Relaxed crystal structures

SrAu2O4 (I41/a), relaxed in r2SCAN+U:
{"group": "I4_1/a", "origin": 2, "cell": {"a": 6.213, "c": 10.188}, "sites": [["Sr", "4a", 0, 0.25, 0.125], ["Au", "8d", 0, 0, 0.5], ["O", "16f", 0.151, 0.4692, 0.3268]]}

CaAu2O4 (I41/a), relaxed in r2SCAN+U:
{"group": "I4_1/a", "origin": 2, "cell": {"a": 6.012, "c": 10.07}, "sites": [["Ca", "4a", 0, 0.25, 0.125], ["Au", "8d", 0, 0, 0.5], ["O", "16f", 0.1564, 0.0445, 0.3256]]}

CdAu2O4 (I41/a), relaxed in r2SCAN+U:
{"group": "I4_1/a", "origin": 2, "cell": {"a": 5.941, "c": 10.09}, "sites": [["Cd", "4a", 0, 0.25, 0.125], ["Au", "8d", 0, 0, 0.5], ["O", "16f", 0.1634, 0.0482, 0.3281]]}

Ag2CdO4 (I41/a), relaxed in r2SCAN+U:
{"group": "I4_1/a", "origin": 2, "cell": {"a": 5.874, "c": 10.032}, "sites": [["Cd", "4a", 0, 0.25, 0.125], ["Ag", "8d", 0, 0, 0.5], ["O", "16f", 0.1541, 0.0503, 0.3245]]}
